Relaxed structures: Fd-3m ZrMo2(111) on P6/mmm MgB2(10-11)

5 cells of ZrMo2(111) on 9 of MgB2(10-11), with [1-21] along [1-210]; the film is strained by −1.0% and −1.9% in the plane and +1.0% along its normal. The learned potential PET-MAD placed the film on the substrate, for up to three pairs of terminations. DFT then relaxed up to 6 Å on each side of the interface, with the rest of the substrate held and the rest of the film rigid, and the same atoms of each slab alone.

The interface (108 B, 54 Mg, 60 Mo and 30 Zr atoms), relaxed in r2SCAN+rVV10:
252
Lattice="9.2025 0 0 -4.6013 13.1615 0 0 0 38.4" pbc="T T F"
B 0.001 2.808 6.87
B 3.069 2.808 6.87
B 6.136 2.808 6.87
B -1.533 7.195 6.87
B 1.535 7.195 6.87
B 4.603 7.195 6.87
B -3.066 11.582 6.87
B 0.001 11.582 6.87
B 3.069 11.582 6.87
Mg 1.53 0.82 7
Mg 4.597 0.82 7
Mg 7.665 0.82 7
Mg -0.004 5.207 7
Mg 3.063 5.207 7
Mg 6.131 5.207 7
Mg -1.538 9.594 7
Mg 1.53 9.594 7
Mg 4.597 9.594 7
B 1.534 3.257 7.21
B 4.602 3.257 7.21
B 7.669 3.257 7.21
B 0 7.644 7.21
B 3.068 7.644 7.21
B 6.135 7.644 7.21
B -1.533 12.031 7.21
B 1.534 12.031 7.21
B 4.602 12.031 7.21
B 1.534 4.335 8.783
B 4.602 4.335 8.783
B 7.669 4.335 8.783
B 0 8.723 8.783
B 3.068 8.723 8.783
B 6.135 8.723 8.783
B -1.533 13.11 8.783
B 1.534 13.11 8.783
B 4.602 13.11 8.783
Mg -0.002 2.359 9.223
Mg 3.066 2.359 9.223
Mg 6.133 2.359 9.223
Mg -1.536 6.746 9.223
Mg 1.532 6.746 9.223
Mg 4.599 6.746 9.223
Mg -3.069 11.134 9.223
Mg -0.002 11.134 9.223
Mg 3.066 11.134 9.223
B 1.534 0.418 9.465
B 4.601 0.418 9.465
B 7.669 0.418 9.465
B 0 4.805 9.465
B 3.067 4.805 9.465
B 6.135 4.805 9.465
B -1.534 9.193 9.465
B 1.534 9.193 9.465
B 4.601 9.193 9.465
B 1.534 1.482 10.895
B 4.602 1.482 10.895
B 7.669 1.482 10.895
B 0 5.869 10.895
B 3.068 5.869 10.895
B 6.135 5.869 10.895
B -1.533 10.256 10.895
B 1.534 10.256 10.895
B 4.602 10.256 10.895
Mg 1.532 3.953 11.261
Mg 4.599 3.953 11.261
Mg 7.667 3.953 11.261
Mg -0.002 8.34 11.261
Mg 3.066 8.34 11.261
Mg 6.133 8.34 11.261
Mg -1.536 12.728 11.261
Mg 1.532 12.728 11.261
Mg 4.599 12.728 11.261
B 0 2.023 11.589
B 3.067 2.023 11.589
B 6.135 2.023 11.589
B -1.534 6.41 11.589
B 1.534 6.41 11.589
B 4.601 6.41 11.589
B -3.067 10.797 11.589
B 0 10.797 11.589
B 3.067 10.797 11.589
B 0 3.095 12.998
B 3.067 3.095 12.998
B 6.135 3.095 12.998
B -1.534 7.483 12.998
B 1.534 7.483 12.998
B 4.601 7.483 12.998
B -3.067 11.87 12.998
B 0 11.87 12.998
B 3.067 11.87 12.998
Mg 1.531 1.158 13.342
Mg 3.071 5.556 13.35
Mg -1.535 9.941 13.344
Mg 1.54 9.947 13.349
Mg 4.599 1.159 13.352
Mg 7.667 1.158 13.352
Mg 0.001 5.559 13.353
Mg 6.133 5.559 13.354
Mg 4.604 9.939 13.36
B 1.53 3.629 13.711
B 4.601 3.627 13.706
B 7.67 3.636 13.704
B 0.003 8.016 13.693
B 3.068 8.013 13.715
B 6.125 8.009 13.695
B -1.537 12.376 13.706
B 1.532 12.388 13.71
B 4.599 12.376 13.712
B -0.007 0.298 15.144
B 3.058 0.294 15.137
B 6.12 0.307 15.146
B -1.538 4.735 15.128
B 1.539 4.721 15.141
B 4.604 4.712 15.144
B -3.066 9.078 15.134
B 0.006 9.106 15.1
B 3.088 9.097 15.152
Mg -0.008 2.778 15.414
Mg 3.062 2.778 15.416
Mg 6.125 2.794 15.402
Mg -1.547 7.174 15.433
Mg 1.554 7.171 15.418
Mg 4.598 7.151 15.461
Mg -3.07 11.533 15.484
Mg -0.004 11.548 15.465
Mg 3.084 11.552 15.472
B 1.53 0.816 15.774
B 4.584 0.807 15.803
B 7.657 0.835 15.815
B 0.003 5.248 15.836
B 3.078 5.219 15.819
B 6.142 5.258 15.84
B -1.542 9.608 15.799
B 1.564 9.645 15.81
B 4.61 9.584 15.836
B 1.51 1.9 17.163
B 4.575 1.932 17.192
B 7.625 1.953 17.199
B 3.076 6.259 17.263
B 6.151 6.332 17.342
B -0.006 6.359 17.272
B -1.53 10.621 17.259
B 4.632 10.632 17.313
B 1.572 10.698 17.279
Mg 0.073 8.809 17.399
Mg -1.519 4.542 17.508
Mg 1.438 4.328 17.629
Mg 4.651 4.403 17.614
Mg 6.034 8.675 17.562
Mg 6.103 0.073 17.715
Mg 3.077 8.674 17.742
Mg -1.492 13.021 17.703
Mg 4.566 13.065 17.686
B 3.065 2.298 17.831
B -0.03 2.351 17.823
B 6.068 2.412 17.795
B 1.535 6.744 17.843
B 3.133 11.038 17.955
B -0.014 11.092 17.954
B 4.646 6.733 18.084
B -1.533 6.831 18.069
B -3.045 11.034 18.096
Zr 1.581 1.662 19.523
Mo 4.553 2.175 19.524
Mo 0.152 7.056 19.508
Zr 7.489 2.64 19.555
Zr 2.902 6.033 19.621
Zr -1.512 9.854 19.607
Mo 4.56 10.346 19.671
Zr 1.598 11 19.684
Mo 4.892 7.82 20.395
Mo -2.72 12.052 20.445
Mo -2.189 6.281 20.516
Mo -0.336 12.93 20.604
Mo 5.076 4.77 20.801
Mo 4.268 12.827 20.834
Mo 0.179 4.892 20.864
Mo 2.551 8.595 20.97
Mo 6.59 0.62 21.12
Mo 2.594 3.653 21.127
Mo 0.186 9.132 21.384
Mo 0.004 2.426 21.496
Zr -2.304 8.854 22.529
Zr 2.376 1.026 22.586
Zr 6.987 3.7 22.575
Zr 2.399 6.271 22.603
Zr 2.328 11.359 22.614
Mo -0.73 11.447 22.771
Mo -0.626 6.319 22.875
Mo 4.029 3.649 23.036
Mo 4.001 8.862 23.005
Mo 8.388 0.91 23.154
Zr 5.498 6.28 23.542
Zr -3.727 11.499 23.539
Zr 5.365 0.918 23.664
Zr 0.886 3.683 23.736
Zr 0.898 8.842 23.814
Mo 0.85 0.97 25.286
Mo 3.15 2.285 25.286
Mo 7.751 2.284 25.286
Mo 5.451 3.602 25.286
Mo -1.452 4.917 25.286
Mo 3.15 4.916 25.286
Mo 0.849 6.235 25.286
Mo -1.451 7.548 25.286
Mo 3.15 7.549 25.286
Mo 5.451 8.867 25.286
Mo -1.452 10.182 25.286
Mo 3.15 10.181 25.286
Mo 0.849 11.499 25.286
Mo -1.451 12.813 25.286
Mo 3.15 12.814 25.286
Zr 5.454 0.97 26.925
Zr 0.852 3.602 26.925
Zr 5.454 6.234 26.925
Zr 0.853 8.866 26.925
Zr -3.749 11.499 26.925
Mo 2.387 0.969 27.503
Mo 6.988 3.602 27.503
Mo 2.387 6.234 27.503
Mo -2.214 8.866 27.503
Mo 2.387 11.498 27.503
Zr 8.521 0.972 28.039
Zr 3.92 3.604 28.039
Zr -0.681 6.237 28.039
Zr 3.92 8.869 28.039
Zr -0.681 11.501 28.039
Mo 3.904 0.97 29.683
Mo 1.63 2.271 29.688
Mo 6.229 2.3 29.687
Mo -0.697 3.602 29.683
Mo 1.628 4.932 29.687
Mo 6.231 4.903 29.688
Mo 3.904 6.235 29.683
Mo 1.63 7.536 29.688
Mo 6.229 7.564 29.687
Mo -0.697 8.867 29.683
Mo -2.971 10.168 29.688
Mo 1.628 10.197 29.687
Mo 3.904 11.499 29.683
Mo -2.974 12.829 29.687
Mo 1.63 12.8 29.688
Zr 8.521 0.971 31.203
Zr 3.92 3.603 31.203
Zr -0.681 6.236 31.203
Zr 3.92 8.868 31.203
Zr -0.681 11.5 31.203
Mo 5.438 0.971 31.624
Mo 0.837 3.604 31.624
Mo 5.438 6.236 31.624
Mo 0.837 8.868 31.624
Mo -3.764 11.501 31.624

The strained slab of Fd-3m ZrMo2(111) alone (60 Mo and 30 Zr atoms), relaxed in r2SCAN+rVV10:
90
Lattice="9.2025 0 0 -4.6013 13.1615 0 0 0 25.6" pbc="T T F"
Zr 2.235 0.877 6.709
Zr 6.819 3.493 6.713
Zr 2.224 6.132 6.711
Zr -2.366 8.772 6.713
Zr 2.232 11.399 6.712
Mo 6.798 0.867 8.133
Mo -0.063 2.213 8.14
Mo 2.194 3.505 8.131
Mo 4.537 4.844 8.141
Mo 6.795 6.137 8.128
Mo -0.064 7.475 8.141
Mo 2.204 8.769 8.13
Mo 4.546 10.111 8.141
Mo -2.401 11.406 8.13
Mo -0.061 12.736 8.141
Mo 4.539 2.161 8.157
Mo -0.065 4.794 8.156
Mo 4.54 7.428 8.154
Mo -0.053 10.05 8.156
Mo 4.543 12.692 8.153
Zr 2.23 0.87 9.791
Zr 6.829 3.502 9.794
Zr 2.23 6.135 9.793
Zr -2.371 8.766 9.793
Zr 2.232 11.398 9.793
Mo 8.363 0.87 10.369
Mo 3.762 3.501 10.369
Mo -0.841 6.134 10.37
Mo 3.764 8.767 10.371
Mo -0.838 11.396 10.369
Zr 5.296 0.869 10.896
Zr 0.695 3.503 10.895
Zr 5.296 6.135 10.894
Zr 0.696 8.766 10.896
Zr -3.905 11.4 10.894
Mo 0.701 0.871 12.571
Mo 3.001 2.186 12.571
Mo 7.603 2.185 12.571
Mo 5.302 3.504 12.571
Mo -1.6 4.818 12.571
Mo 3.002 4.817 12.571
Mo 0.701 6.136 12.571
Mo -1.6 7.449 12.571
Mo 3.001 7.45 12.571
Mo 5.302 8.768 12.571
Mo -1.6 10.083 12.571
Mo 3.001 10.082 12.571
Mo 0.701 11.4 12.571
Mo -1.6 12.714 12.571
Mo 3.001 12.715 12.571
Zr 5.305 0.871 14.21
Zr 0.704 3.503 14.21
Zr 5.305 6.136 14.21
Zr 0.704 8.768 14.21
Zr -3.897 11.4 14.21
Mo 2.239 0.87 14.788
Mo 6.84 3.503 14.788
Mo 2.239 6.135 14.788
Mo -2.363 8.767 14.788
Mo 2.239 11.4 14.788
Zr 8.373 0.873 15.324
Zr 3.772 3.505 15.324
Zr -0.83 6.138 15.324
Zr 3.772 8.77 15.324
Zr -0.829 11.402 15.324
Mo 3.756 0.871 16.968
Mo 1.481 2.172 16.973
Mo 6.081 2.201 16.972
Mo -0.845 3.504 16.968
Mo 1.479 4.833 16.972
Mo 6.083 4.805 16.973
Mo 3.756 6.136 16.968
Mo 1.481 7.437 16.973
Mo 6.081 7.466 16.972
Mo -0.845 8.768 16.968
Mo -3.12 10.069 16.973
Mo 1.479 10.098 16.972
Mo 3.756 11.4 16.968
Mo -3.122 12.73 16.972
Mo 1.481 12.701 16.973
Zr 8.373 0.872 18.488
Zr 3.772 3.505 18.488
Zr -0.83 6.137 18.488
Zr 3.772 8.769 18.488
Zr -0.83 11.401 18.488
Mo 5.29 0.873 18.91
Mo 0.688 3.505 18.91
Mo 5.29 6.137 18.91
Mo 0.688 8.77 18.91
Mo -3.913 11.402 18.91
